Relaxed point defects in CsHfCuSe3 (Cmcm)

Each is one defect in a periodic cell, named by the atoms that it adds and removes. Nearby atoms may have rearranged, and its site needn't be the most stable one. Unless it was free, the lattice is the bulk crystal's, which may come from another functional.

Se in place of one Hf atom (Cs8Cu8Hf7Se25, charge -4), loosely relaxed in r2SCAN:
48
Lattice="5.853 -8.0538 0 3.902 0 -10.209 9.755 8.0538 0" pbc="T T T"
Hf 7.768 0.146 -10.176
Hf 11.712 -0.027 -10.147
Hf 15.639 0.107 -9.99
Se 9.835 1.84 -9.732
Se 13.597 1.801 -9.731
Se 17.366 1.902 -9.685
Se 6.027 1.909 -9.645
Cs 9.71 -4.029 -7.802
Cs 5.769 -3.775 -7.811
Cs 11.784 4.321 -7.835
Cs 13.745 -3.893 -7.74
Cu 13.59 0.527 -7.721
Cu 9.767 0.564 -7.726
Se 11.672 -0.951 -7.641
Se 7.824 -0.887 -7.614
Se 15.6 -0.853 -7.578
Cu 5.937 0.64 -7.616
Cu 17.505 0.699 -7.613
Se 3.898 -0.679 -7.514
Se 9.784 1.818 -5.676
Se 13.637 1.803 -5.663
Se 5.9 1.91 -5.577
Se 7.751 -6.131 -5.516
Hf 3.872 0.094 -5.158
Hf 7.779 0.05 -5.088
Hf 11.713 0.046 -4.998
Hf 15.63 0.079 -4.835
Se 9.733 -1.782 -4.641
Se 13.635 -1.775 -4.639
Se 5.868 -1.734 -4.585
Se 11.712 6.299 -4.603
Cs 9.755 3.897 -2.802
Cs 11.603 -4.139 -2.679
Cs 13.754 3.803 -2.68
Cu 13.55 -0.56 -2.581
Cu 9.703 -0.541 -2.611
Se 7.821 0.972 -2.558
Se 11.653 0.952 -2.57
Cu 2.022 -0.557 -2.529
Cu 5.89 -0.478 -2.545
Se 15.589 0.821 -2.453
Se 3.93 0.988 -2.513
Cs 7.772 -4.141 -2.421
Se 2.569 -2.008 -0.629
Se 13.069 -1.971 -0.63
Se 5.938 -1.765 -0.52
Se 9.693 -1.769 -0.536
Se 9.758 5.966 -0.294

Se in place of one Hf atom (Cs8Cu8Hf7Se25, charge -1, atomic moments summing to 0.7 μB), loosely relaxed in r2SCAN:
48
Lattice="5.853 -8.0538 0 3.902 0 -10.209 9.755 8.0538 0" pbc="T T T"
Hf 15.594 0.006 -10.172
Se 17.573 1.735 -9.69
Se 9.744 1.806 -9.715
Se 13.657 1.822 -9.749
Se 5.843 1.698 -9.625
Cs 13.633 -3.965 -7.663
Se 11.68 -0.92 -7.676
Se 15.576 -0.93 -7.699
Cu 13.62 0.542 -7.737
Cu 9.746 0.562 -7.67
Cs 11.692 4.131 -7.686
Cs 5.876 -3.95 -7.637
Cs 9.766 -4.003 -7.646
Se 7.84 -0.955 -7.635
Cu 17.547 0.495 -7.592
Se 3.916 -1.019 -7.47
Cu 5.895 0.476 -7.521
Se 13.623 1.791 -5.683
Se 7.836 -6.239 -5.614
Se 9.741 1.801 -5.614
Se 5.872 1.803 -5.547
Hf 3.888 -0.009 -5.143
Hf 7.799 -0.023 -5.13
Hf 11.708 0.023 -5.081
Hf 15.618 0.009 -5.071
Se 13.636 -1.804 -4.67
Se 9.766 -1.803 -4.606
Se 11.671 6.237 -4.605
Se 5.883 -1.792 -4.537
Cu 13.613 -0.475 -2.697
Se 15.592 1.018 -2.745
Cu 9.76 -0.562 -2.553
Cu 1.958 -0.497 -2.627
Se 11.667 0.956 -2.582
Cs 13.629 3.949 -2.582
Cs 5.873 3.964 -2.557
Cs 9.742 4.001 -2.574
Cs 7.817 -4.132 -2.531
Cu 5.884 -0.545 -2.483
Se 3.929 0.927 -2.517
Se 7.825 0.916 -2.541
Se 13.664 -1.698 -0.594
Se 5.848 -1.822 -0.469
Se 9.764 -1.807 -0.507
Se 1.934 -1.736 -0.527
Hf 3.913 -0.006 -0.038
Hf 7.803 -0.003 -0.002
Se 9.754 8.051 -0.003

Se in place of one Hf atom (Cs8Cu8Hf7Se25, charge -3, atomic moments summing to 0.7 μB), loosely relaxed in r2SCAN:
48
Lattice="5.853 -8.0538 0 3.902 0 -10.209 9.755 8.0538 0" pbc="T T T"
Hf 11.715 -0.039 -10.169
Hf 7.792 0.185 -10.145
Hf 15.636 0.147 -10.024
Se 13.585 1.827 -9.74
Se 6.018 1.899 -9.667
Se 9.839 1.851 -9.739
Se 17.381 1.908 -9.69
Cs 9.731 -4.019 -7.798
Cs 11.744 4.248 -7.763
Cs 13.715 -3.894 -7.725
Cs 5.806 -3.842 -7.722
Se 11.67 -0.93 -7.66
Cu 13.6 0.54 -7.735
Cu 9.756 0.58 -7.721
Se 7.818 -0.882 -7.64
Se 15.595 -0.863 -7.626
Cu 5.899 0.618 -7.637
Cu 17.53 0.655 -7.639
Se 3.901 -0.759 -7.532
Se 9.773 1.838 -5.664
Se 13.643 1.797 -5.672
Se 7.779 -6.181 -5.552
Se 5.879 1.875 -5.596
Hf 3.883 0.046 -5.128
Hf 7.787 0.051 -5.087
Hf 11.702 0.043 -5.016
Hf 15.622 0.055 -4.887
Se 9.736 -1.789 -4.655
Se 5.883 -1.757 -4.587
Se 13.63 -1.793 -4.649
Se 11.701 6.256 -4.618
Cs 11.603 -4.135 -2.69
Cs 13.749 3.801 -2.685
Cu 1.98 -0.581 -2.55
Cu 5.888 -0.484 -2.559
Cu 9.699 -0.548 -2.621
Cu 13.564 -0.549 -2.609
Se 7.821 0.974 -2.569
Se 11.65 0.953 -2.58
Cs 9.747 3.96 -2.617
Se 15.594 0.825 -2.501
Se 3.905 0.951 -2.538
Cs 7.778 -4.139 -2.448
Se 2.524 -1.98 -0.619
Se 13.148 -1.93 -0.64
Se 5.914 -1.758 -0.529
Se 9.712 -1.761 -0.541
Se 9.81 6.24 -0.069

Cs in place of one Se atom (Cs9Cu8Hf8Se23, charge +3), relaxed in r2SCAN:
48
Lattice="5.853 -8.0538 0 3.902 0 -10.209 9.755 8.0538 0" pbc="T T T"
Hf 7.796 -0.066 -10.164
Hf 3.917 -0.092 -9.966
Se 13.711 1.763 -9.77
Se 5.822 1.724 -9.667
Se 9.764 1.751 -9.729
Se 17.496 1.703 -9.614
Se 11.72 -1.063 -7.763
Cu 13.054 0.83 -7.752
Cs 15.586 -1.13 -7.661
Se 7.807 -0.959 -7.656
Cu 9.798 0.49 -7.691
Cs 7.698 3.796 -7.661
Cs 11.804 3.892 -7.687
Cu 8.442 -7.209 -7.555
Cs 5.897 -3.993 -7.639
Cs 9.73 -3.931 -7.648
Se 3.892 -1.076 -7.552
Cu 5.81 0.47 -7.641
Se 9.769 1.744 -5.661
Se 13.735 1.705 -5.691
Se 5.826 1.731 -5.6
Se 7.766 -6.295 -5.54
Hf 11.677 -0.077 -5.345
Hf 7.793 -0.062 -5.148
Hf 3.926 -0.013 -4.933
Se 5.844 -1.827 -4.581
Se 9.783 -1.82 -4.633
Se 13.741 -1.74 -4.64
Hf 15.62 0.149 -4.582
Se 11.602 6.307 -4.59
Se 11.722 1.012 -2.812
Cu 13.645 -0.552 -2.559
Cu 9.745 -0.532 -2.625
Se 7.801 0.919 -2.616
Cs 5.861 3.93 -2.604
Cs 7.848 -4.076 -2.526
Cu 1.958 -0.569 -2.488
Cu 5.857 -0.573 -2.547
Se 3.898 0.902 -2.489
Cs 9.705 3.978 -2.531
Cs 13.636 4.011 -2.546
Se 15.592 0.997 -2.296
Se 1.919 -1.834 -0.468
Se 5.869 -1.823 -0.514
Se 9.856 -1.724 -0.529
Se 13.559 -1.748 -0.48
Hf 11.701 0.157 -0.525
Hf 7.767 -0.002 -0.172

Cu in place of one Se atom (Cs8Cu9Hf8Se23, charge +1), loosely relaxed in r2SCAN:
48
Lattice="5.853 -8.0538 0 3.902 0 -10.209 9.755 8.0538 0" pbc="T T T"
Hf 7.808 -0.034 -10.184
Hf 3.908 -0.007 -10.062
Se 5.861 1.779 -9.689
Se 9.756 1.768 -9.701
Se 13.653 1.776 -9.706
Se 17.56 1.782 -9.69
Cs 5.853 -3.993 -7.672
Cs 13.685 -3.958 -7.651
Se 7.811 -0.955 -7.656
Se 11.729 -0.964 -7.692
Cu 15.584 -0.718 -7.655
Cu 5.846 0.504 -7.663
Cu 9.777 0.509 -7.654
Cu 13.533 0.59 -7.654
Cu 17.653 0.567 -7.657
Cs 11.67 4.13 -7.686
Cs 9.762 -3.954 -7.638
Se 3.879 -0.961 -7.617
Se 7.798 -6.277 -5.609
Se 5.857 1.772 -5.618
Se 9.754 1.781 -5.625
Se 13.652 1.797 -5.623
Hf 11.709 -0.005 -5.254
Hf 7.805 -0.032 -5.133
Hf 3.907 0.021 -5.023
Hf 15.606 0.059 -4.9
Se 11.655 6.285 -4.655
Se 5.846 -1.801 -4.6
Se 9.769 -1.785 -4.595
Se 13.697 -1.767 -4.642
Cs 7.82 -4.09 -2.562
Cu 13.662 -0.565 -2.553
Cu 1.918 -0.54 -2.585
Se 7.815 0.907 -2.575
Se 11.721 0.934 -2.614
Cs 5.859 3.943 -2.566
Cs 13.644 3.973 -2.564
Cu 5.851 -0.559 -2.549
Cu 9.773 -0.563 -2.51
Se 3.897 0.914 -2.532
Se 15.593 0.959 -2.494
Cs 9.739 3.955 -2.546
Se 1.939 -1.783 -0.517
Se 5.862 -1.808 -0.505
Se 13.622 -1.766 -0.467
Se 9.81 -1.781 -0.442
Hf 11.706 0.056 -0.206
Hf 7.799 0.013 -0.085

Cu in place of one Hf atom (Cs8Cu9Hf7Se24, charge -3), relaxed in r2SCAN:
48
Lattice="5.853 -8.0538 0 3.902 0 -10.209 9.755 8.0538 0" pbc="T T T"
Cu 18.526 -0.005 -10.174
Hf 15.659 -0.009 -10.093
Se 9.804 1.773 -9.707
Se 13.614 1.801 -9.719
Se 6.061 1.895 -9.685
Se 17.323 1.977 -9.683
Cs 9.79 -4.023 -7.783
Se 3.948 -0.805 -7.753
Cs 13.742 -3.923 -7.692
Se 7.87 -0.911 -7.652
Cu 5.968 0.6 -7.66
Cu 13.648 0.559 -7.69
Cu 17.557 0.62 -7.67
Cs 11.757 4.151 -7.713
Cs 5.826 -3.833 -7.63
Se 11.732 -0.94 -7.639
Se 15.617 -0.887 -7.621
Cu 9.84 0.561 -7.623
Se 7.803 -6.239 -5.578
Se 5.884 1.829 -5.608
Se 9.791 1.817 -5.584
Se 13.675 1.783 -5.598
Hf 3.905 -0.012 -5.334
Hf 7.813 -0.002 -5.188
Hf 11.723 -0.004 -5.054
Hf 15.626 0.016 -4.871
Se 11.735 6.24 -4.654
Se 5.866 -1.768 -4.608
Se 9.756 -1.818 -4.625
Se 13.666 -1.834 -4.629
Cu 9.776 -0.567 -2.58
Cu 13.634 -0.612 -2.571
Se 3.922 0.893 -2.609
Se 7.849 0.93 -2.58
Se 11.72 0.907 -2.569
Cs 5.812 3.897 -2.564
Cs 13.73 3.894 -2.592
Cs 7.8 -4.164 -2.458
Cu 2.014 -0.651 -2.549
Cu 5.916 -0.53 -2.516
Se 15.64 0.798 -2.451
Cs 9.801 4.021 -2.441
Se 13.429 -1.956 -0.545
Se 2.184 -1.937 -0.531
Se 5.911 -1.788 -0.496
Se 9.733 -1.781 -0.504
Hf 3.775 0.008 -0.131
Hf 7.793 0.001 -0.014

Hf in place of one Se atom (Cs8Cu8Hf9Se23, charge +2), loosely relaxed in r2SCAN:
48
Lattice="5.853 -8.0538 0 3.902 0 -10.209 9.755 8.0538 0" pbc="T T T"
Hf 11.729 -0.028 -10.185
Hf 15.583 -0.085 -10.055
Se 17.535 1.699 -9.692
Se 9.752 1.785 -9.747
Se 5.883 1.683 -9.631
Se 13.649 1.735 -9.621
Cs 9.713 -4.175 -7.997
Cu 9.741 0.399 -7.919
Cs 5.854 -3.952 -7.726
Cs 7.834 4.018 -7.669
Se 3.917 -0.955 -7.629
Se 15.597 -0.998 -7.575
Cu 17.542 0.488 -7.623
Cu 13.717 0.557 -7.56
Cs 11.7 4.047 -7.586
Se 11.767 -0.995 -7.525
Cu 5.866 0.553 -7.506
Se 7.78 -1.024 -7.375
Hf 9.832 -1.307 -5.799
Se 7.797 -6.242 -5.613
Se 9.772 1.412 -5.64
Se 5.657 1.975 -5.587
Se 13.882 1.953 -5.605
Hf 3.818 -0.009 -5.207
Hf 15.679 -0.003 -5.061
Hf 7.436 0.211 -4.866
Hf 12.082 0.28 -4.785
Se 5.783 -1.764 -4.507
Se 13.663 -1.772 -4.524
Se 11.704 6.249 -4.547
Cu 9.705 -0.784 -3.142
Se 3.879 0.936 -2.562
Cs 7.786 -4.089 -2.542
Cu 1.941 -0.578 -2.482
Cu 5.875 -0.523 -2.452
Se 15.618 0.906 -2.5
Cs 9.755 3.942 -2.51
Cs 13.651 3.924 -2.491
Cs 5.844 3.982 -2.502
Cu 13.652 -0.568 -2.437
Se 7.85 0.93 -2.438
Se 11.638 0.882 -2.386
Se 9.732 -1.746 -0.654
Se 1.992 -1.828 -0.445
Se 5.843 -1.798 -0.44
Se 7.805 6.194 -0.429
Hf 3.905 0.023 -0.196
Hf 9.746 7.984 -0.046

Hf in place of one Se atom (Cs8Cu8Hf9Se23, charge +4), loosely relaxed in r2SCAN:
48
Lattice="5.853 -8.0538 0 3.902 0 -10.209 9.755 8.0538 0" pbc="T T T"
Hf 4.138 -0.011 -10.071
Se 9.896 1.746 -9.684
Se 6.024 1.753 -9.693
Se 17.683 1.719 -9.593
Se 13.571 1.798 -9.499
Se 7.779 -1.064 -7.668
Hf 14.061 0.016 -7.743
Cu 16.717 0.43 -7.691
Cu 9.445 0.515 -7.685
Cu 11.679 1.41 -7.674
Cs 11.469 4.656 -7.724
Cs 9.794 -4.035 -7.595
Cs 5.812 -3.919 -7.643
Se 11.725 -1.099 -7.628
Se 3.931 -0.872 -7.644
Cu 5.894 0.529 -7.62
Cs 7.822 3.893 -7.619
Se 7.888 -6.356 -5.758
Se 13.69 1.683 -5.808
Se 9.938 1.72 -5.666
Se 5.999 1.737 -5.553
Hf 7.848 -0.103 -5.228
Hf 4.043 -0.044 -5.075
Hf 11.695 -0.167 -4.994
Se 13.89 -1.756 -4.882
Hf 15.904 0.028 -4.878
Se 5.946 -1.843 -4.589
Se 11.827 6.232 -4.579
Se 9.849 -1.866 -4.461
Cu 13.777 -0.565 -2.77
Cs 4.021 -4.124 -2.557
Se 7.96 0.808 -2.572
Se 4.031 0.899 -2.55
Se 11.854 0.937 -2.601
Cs 9.858 3.9 -2.618
Cs 7.94 -4.157 -2.544
Cu 5.934 -0.629 -2.517
Cu 2.05 -0.542 -2.543
Se 15.711 0.942 -2.503
Cs 5.985 3.894 -2.52
Cu 9.968 -0.598 -2.348
Se 8.024 6.252 -0.655
Se 5.97 -1.875 -0.473
Se 2.057 -1.822 -0.523
Hf 7.793 -0.058 -0.2
Hf 12.133 -0.037 -0.219
Se 10.032 -1.663 -0.122
Hf 3.989 -0.082 -0.078

Hf in place of one Se atom (Cs8Cu8Hf9Se23, charge +6), relaxed in r2SCAN:
48
Lattice="5.853 -8.0538 0 3.902 0 -10.209 9.755 8.0538 0" pbc="T T T"
Hf 4.062 -0.038 -10.003
Se 5.96 1.736 -9.694
Se 9.956 1.767 -9.674
Se 17.639 1.771 -9.66
Se 13.782 1.591 -9.463
Cu 11.6 1.355 -7.782
Se 7.763 -1.077 -7.656
Se 11.516 -1.121 -7.674
Hf 13.845 -0.307 -7.673
Cu 9.309 0.606 -7.673
Cs 11.545 4.567 -7.742
Cu 8.241 -7.328 -7.599
Cs 9.777 -4.051 -7.615
Cs 5.856 -3.985 -7.641
Se 4.012 -0.95 -7.583
Cu 5.945 0.545 -7.623
Cs 7.789 3.784 -7.645
Se 13.656 1.616 -5.964
Se 9.896 1.729 -5.653
Se 7.899 -6.215 -5.584
Se 5.964 1.748 -5.547
Hf 7.768 -0.121 -5.203
Se 13.947 -1.686 -5.093
Hf 11.591 -0.155 -5.071
Hf 4.026 -0.003 -4.965
Hf 15.896 0.16 -4.773
Se 5.904 -1.846 -4.557
Se 11.757 6.304 -4.599
Se 9.815 -1.884 -4.477
Cu 13.741 -0.554 -2.847
Se 11.811 0.953 -2.709
Cs 3.977 -4.076 -2.589
Se 7.979 0.794 -2.584
Cs 9.815 3.952 -2.597
Cs 7.922 -4.14 -2.454
Cu 5.94 -0.614 -2.508
Cu 2.064 -0.55 -2.519
Se 4.02 0.906 -2.48
Se 15.665 0.942 -2.452
Cs 5.975 3.869 -2.542
Cu 9.947 -0.634 -2.373
Se 7.941 6.308 -0.683
Se 5.949 -1.865 -0.47
Se 2.005 -1.838 -0.516
Hf 12.037 0.088 -0.375
Hf 7.782 -0.066 -0.221
Se 10.086 -1.717 -0.031
Hf 3.915 -0.115 -0.026

Hf in place of one Se atom (Cs8Cu8Hf9Se23, charge +3, atomic moments summing to 0.7 μB), relaxed in r2SCAN:
48
Lattice="5.853 -8.0538 0 3.902 0 -10.209 9.755 8.0538 0" pbc="T T T"
Hf 4.117 -0.001 -10.099
Se 6.001 1.766 -9.693
Se 9.849 1.754 -9.685
Se 17.698 1.747 -9.581
Se 13.546 1.804 -9.515
Hf 14.133 -0.04 -7.792
Se 7.782 -1.05 -7.668
Cu 16.791 0.394 -7.661
Cu 9.45 0.534 -7.674
Cu 11.717 1.377 -7.704
Cs 11.481 4.642 -7.714
Cs 9.791 -4.039 -7.596
Cs 5.819 -3.938 -7.641
Se 11.729 -1.105 -7.631
Se 3.92 -0.857 -7.643
Cu 5.889 0.535 -7.624
Cs 7.81 3.87 -7.61
Se 13.694 1.66 -5.813
Se 7.943 -6.34 -5.723
Se 9.921 1.723 -5.659
Se 6.001 1.752 -5.559
Hf 7.864 -0.102 -5.216
Hf 4.054 -0.034 -5.079
Hf 11.753 -0.15 -5.013
Se 13.885 -1.788 -4.854
Hf 15.892 0.038 -4.934
Se 5.95 -1.854 -4.579
Se 11.833 6.238 -4.584
Se 9.843 -1.844 -4.468
Cu 13.771 -0.565 -2.768
Cs 4.012 -4.132 -2.563
Se 7.956 0.811 -2.573
Se 11.844 0.935 -2.607
Cs 9.857 3.907 -2.592
Cs 7.929 -4.155 -2.543
Cu 5.938 -0.626 -2.516
Cu 2.038 -0.535 -2.547
Se 4.029 0.898 -2.548
Se 15.704 0.945 -2.515
Cs 5.991 3.901 -2.523
Cu 9.961 -0.599 -2.349
Se 7.995 6.255 -0.647
Se 5.941 -1.879 -0.479
Se 2.038 -1.83 -0.528
Hf 7.803 -0.054 -0.175
Hf 12.101 0.002 -0.166
Se 9.99 -1.684 -0.133
Hf 3.994 -0.077 -0.077

Hf in place of one Se atom (Cs8Cu8Hf9Se23, charge +5, atomic moments summing to 0.5 μB), loosely relaxed in r2SCAN:
48
Lattice="5.853 -8.0538 0 3.902 0 -10.209 9.755 8.0538 0" pbc="T T T"
Hf 4.092 -0.011 -10.025
Se 9.941 1.742 -9.69
Se 5.983 1.757 -9.676
Se 17.598 1.739 -9.636
Se 13.689 1.737 -9.535
Cu 11.557 1.268 -7.8
Se 7.73 -1.063 -7.656
Se 11.848 -1.128 -7.664
Hf 14.131 0.028 -7.728
Cu 17.069 0.421 -7.687
Cu 9.239 0.64 -7.697
Cs 11.556 4.532 -7.688
Cs 9.776 -4.029 -7.601
Cs 5.808 -3.894 -7.63
Se 3.832 -0.828 -7.6
Cu 5.848 0.542 -7.608
Cs 7.846 3.895 -7.632
Se 13.773 1.65 -5.819
Se 7.855 -6.351 -5.689
Se 9.982 1.695 -5.701
Se 5.984 1.753 -5.548
Hf 7.817 -0.096 -5.207
Hf 11.707 -0.215 -5.054
Hf 4.042 -0.016 -4.973
Se 13.932 -1.769 -4.857
Hf 15.898 0.037 -4.767
Se 5.93 -1.832 -4.581
Se 9.843 -1.871 -4.521
Se 11.834 6.252 -4.541
Cu 13.774 -0.566 -2.756
Se 11.849 0.949 -2.689
Se 7.965 0.82 -2.594
Cs 9.853 3.91 -2.591
Cs 4.018 -4.098 -2.539
Cs 7.931 -4.132 -2.524
Cu 5.925 -0.606 -2.521
Cu 2.061 -0.537 -2.5
Se 4.02 0.925 -2.501
Cs 5.992 3.901 -2.54
Cu 9.966 -0.598 -2.428
Se 15.702 0.956 -2.45
Se 7.988 6.274 -0.638
Se 5.954 -1.858 -0.473
Se 2.025 -1.82 -0.491
Hf 12.071 -0.002 -0.342
Se 10.049 -1.703 -0.217
Hf 7.82 -0.099 -0.234
Hf 3.944 -0.089 -0.025

Hf in place of one Cs atom (Cs7Cu8Hf9Se24, charge +3), loosely relaxed in r2SCAN:
48
Lattice="5.853 -8.0538 0 3.902 0 -10.209 9.755 8.0538 0" pbc="T T T"
Hf 7.978 -0.073 -10.064
Hf 11.719 0.136 -10.148
Se 9.713 1.894 -9.73
Se 13.705 1.885 -9.706
Se 11.594 -6.256 -9.587
Se 17.725 1.838 -9.617
Hf 9.779 -6.357 -7.663
Cs 13.413 -3.865 -7.657
Cs 6.002 -3.848 -7.674
Se 15.405 -0.991 -7.702
Se 3.917 -0.8 -7.665
Se 11.665 -0.814 -7.665
Cu 17.121 0.503 -7.711
Cu 9.775 0.69 -7.684
Cu 13.584 0.656 -7.652
Cs 11.698 4.174 -7.664
Se 8.053 -1.031 -7.621
Cu 6.337 0.487 -7.626
Se 7.933 -6.248 -5.747
Se 5.708 1.816 -5.704
Se 9.709 1.888 -5.613
Se 13.703 1.887 -5.609
Hf 15.462 -0.044 -5.243
Hf 11.695 0.14 -5.182
Hf 7.934 0 -4.996
Hf 3.888 -0.103 -4.766
Se 5.884 -1.749 -4.603
Se 9.814 -1.706 -4.597
Se 13.605 -1.723 -4.609
Se 11.656 6.297 -4.622
Se 15.618 0.989 -2.655
Cs 7.828 -4.037 -2.575
Cs 11.699 -4.039 -2.582
Cu 1.929 -0.521 -2.566
Cu 5.855 -0.488 -2.556
Cu 13.662 -0.487 -2.552
Cu 9.775 -0.44 -2.571
Se 7.799 1.005 -2.574
Cs 9.748 4 -2.566
Cs 3.922 -4.035 -2.504
Se 3.885 0.968 -2.46
Se 11.736 1.021 -2.548
Se 1.998 -1.744 -0.501
Se 5.936 -1.731 -0.496
Se 9.726 -1.704 -0.539
Se 13.633 -1.742 -0.509
Hf 9.771 7.959 -0.345
Hf 11.595 0.024 -0.125

Hf in place of one Cs atom (Cs7Cu8Hf9Se24, charge +2, atomic moments summing to 0.6 μB), loosely relaxed in r2SCAN:
48
Lattice="5.853 -8.0538 0 3.902 0 -10.209 9.755 8.0538 0" pbc="T T T"
Hf 11.714 0.125 -10.161
Hf 7.953 -0.049 -10.074
Se 9.727 1.889 -9.726
Se 13.695 1.881 -9.708
Se 11.636 -6.262 -9.597
Se 17.684 1.825 -9.622
Hf 9.776 -6.426 -7.662
Cs 6.004 -3.859 -7.673
Cs 13.419 -3.874 -7.652
Se 15.402 -1.005 -7.695
Se 3.915 -0.843 -7.662
Se 11.669 -0.823 -7.666
Cu 17.083 0.519 -7.702
Cu 13.586 0.649 -7.654
Cu 9.779 0.684 -7.679
Cs 11.698 4.167 -7.662
Se 8.056 -1.035 -7.63
Cu 6.379 0.517 -7.625
Se 7.89 -6.253 -5.733
Se 5.749 1.807 -5.694
Se 9.722 1.889 -5.612
Se 13.69 1.884 -5.613
Hf 15.485 -0.024 -5.237
Hf 11.696 0.126 -5.176
Hf 7.913 0.018 -5.014
Hf 3.885 -0.072 -4.8
Se 5.871 -1.759 -4.602
Se 9.801 -1.702 -4.595
Se 13.611 -1.718 -4.606
Se 11.668 6.287 -4.609
Cs 7.828 -4.03 -2.571
Cs 11.701 -4.034 -2.586
Cu 1.932 -0.507 -2.566
Cu 5.844 -0.487 -2.564
Cu 9.768 -0.432 -2.569
Se 7.79 1.009 -2.576
Se 15.622 1.005 -2.644
Cs 9.748 3.998 -2.563
Cs 3.918 -4.037 -2.51
Cu 13.67 -0.48 -2.548
Se 3.887 0.985 -2.472
Se 11.738 1.02 -2.544
Se 1.991 -1.754 -0.513
Se 5.926 -1.725 -0.504
Se 9.736 -1.695 -0.538
Se 13.645 -1.749 -0.515
Hf 15.626 -0.061 -0.312
Hf 11.617 0.039 -0.11

Hf in place of one Cu atom (Cs8Cu7Hf9Se24, charge +3), relaxed in r2SCAN:
48
Lattice="5.853 -8.0538 0 3.902 0 -10.209 9.755 8.0538 0" pbc="T T T"
Hf 15.683 0.015 -10.07
Se 11.698 -6.249 -9.725
Se 9.769 1.744 -9.659
Se 13.675 1.803 -9.735
Se 17.562 1.82 -9.705
Cs 9.764 -4.026 -7.66
Cs 13.675 -3.978 -7.694
Se 11.933 -0.977 -7.678
Se 3.868 -0.923 -7.682
Hf 9.757 0.228 -7.664
Cu 5.693 0.626 -7.652
Cu 13.85 0.633 -7.668
Cu 17.552 0.575 -7.66
Cs 11.739 4.141 -7.654
Se 7.585 -0.991 -7.645
Se 15.647 -0.94 -7.635
Cs 15.571 4.058 -7.633
Se 9.759 1.738 -5.667
Se 7.794 -6.229 -5.612
Se 5.852 1.804 -5.589
Se 13.667 1.8 -5.591
Hf 3.83 0.026 -5.246
Hf 15.638 0.026 -5.061
Hf 7.6 -0.07 -4.948
Hf 11.873 -0.006 -4.867
Se 9.754 -1.719 -4.734
Se 13.696 -1.821 -4.613
Se 11.71 6.28 -4.592
Se 5.776 -1.803 -4.526
Cu 9.716 -0.539 -2.659
Cu 13.672 -0.569 -2.57
Se 3.902 0.938 -2.603
Se 15.605 0.936 -2.554
Se 7.815 0.985 -2.56
Cs 5.833 3.978 -2.592
Cs 9.774 3.969 -2.572
Cs 7.791 -4.092 -2.548
Cu 1.942 -0.548 -2.537
Cu 5.894 -0.522 -2.456
Se 11.713 0.921 -2.508
Cs 13.654 3.95 -2.513
Se 9.829 -1.81 -0.582
Se 1.915 -1.812 -0.502
Se 7.808 6.272 -0.512
Se 5.859 -1.701 -0.38
Hf 8.017 -0.059 -0.171
Hf 3.737 0.001 -0.246
Hf 15.578 0.026 -0.048

One Cs vacancy (Cs15Cu16Hf16Se48, charge -1), relaxed in r2SCAN:
95
Lattice="7.804 0 -10.209 -7.804 0 -10.209 0 16.1075 0" pbc="T T T"
Se -0.007 9.887 -19.938
Cu -1.944 0.505 -17.869
Se -1.915 7.174 -17.867
Se 1.917 7.181 -17.868
Cu 0 8.665 -17.867
Se 0 15.146 -17.87
Se -1.94 1.755 -15.82
Se 1.932 1.755 -15.82
Se -0.002 9.888 -15.797
Hf -1.944 8.068 -15.325
Hf 1.937 8.067 -15.325
Hf -0.005 16.085 -15.329
Hf 3.882 16.103 -15.324
Se -3.903 6.274 -14.809
Se -0.005 6.288 -14.828
Se 3.891 6.269 -14.815
Se -1.962 14.275 -14.812
Se 1.949 14.279 -14.815
Se -3.906 0.894 -12.767
Se -0.004 0.892 -12.768
Se 3.898 0.895 -12.766
Cs -1.95 3.948 -12.796
Cs 1.941 3.948 -12.799
Cu -3.904 7.537 -12.762
Cu -0.003 7.526 -12.77
Cu 3.9 7.519 -12.763
Se -1.953 8.99 -12.759
Se 1.95 8.983 -12.757
Cs -3.906 12.007 -12.766
Cs 3.897 12.006 -12.764
Cu -1.954 15.525 -12.762
Cu 1.949 15.526 -12.763
Cs -5.86 3.948 -12.729
Cs 5.855 3.947 -12.732
Cs -0.003 12.006 -12.744
Se -3.91 6.274 -10.715
Se -0.005 6.263 -10.72
Se 3.905 6.268 -10.713
Se -5.853 14.278 -10.717
Se -1.95 14.303 -10.699
Se 1.942 14.301 -10.701
Se 5.845 14.276 -10.718
Hf -0.005 0.006 -10.215
Hf -5.867 8.068 -10.2
Hf -1.96 8.058 -10.213
Hf 1.951 8.054 -10.212
Hf 5.859 8.064 -10.199
Hf -3.922 16.103 -10.21
Hf 3.911 16.102 -10.209
Hf 7.799 16.085 -10.203
Se -5.874 1.755 -9.712
Se -1.971 1.8 -9.723
Se 1.956 1.801 -9.718
Se 5.861 1.754 -9.709
Se -0.004 9.842 -9.697
Se -3.9 9.866 -9.717
Se 3.889 9.859 -9.713
Cu -5.854 0.506 -7.661
Cu -1.955 0.572 -7.661
Cu 1.952 0.566 -7.66
Cs -4.184 4.115 -7.664
Cs -0.011 4.108 -7.661
Cs 4.174 4.114 -7.657
Se -1.982 7.129 -7.658
Se 1.969 7.124 -7.658
Cu -3.917 8.629 -7.658
Cu -0.003 8.561 -7.659
Cu 3.914 8.609 -7.658
Cs -5.846 12.153 -7.66
Cs -1.948 12.151 -7.66
Cs 1.94 12.151 -7.66
Cs 5.839 12.152 -7.66
Se -3.887 15.177 -7.662
Se -0.005 15.209 -7.662
Se 3.885 15.176 -7.662
Se -1.969 1.801 -5.6
Se 1.959 1.801 -5.604
Se -0.004 9.842 -5.62
Se -3.897 9.865 -5.598
Se 3.892 9.863 -5.605
Hf -0.005 0.005 -5.109
Hf -1.96 8.056 -5.103
Hf 1.951 8.057 -5.104
Hf 3.911 16.1 -5.115
Se -0.006 6.264 -4.597
Se -1.953 14.304 -4.623
Se 1.939 14.301 -4.621
Se -0.004 0.892 -2.556
Se -1.956 8.983 -2.558
Se 1.946 8.989 -2.56
Cs -0.005 12.006 -2.576
Cu -1.954 15.526 -2.559
Cu 1.949 15.525 -2.559
Cu -0.002 7.524 -2.546
Se -0.002 6.286 -0.488
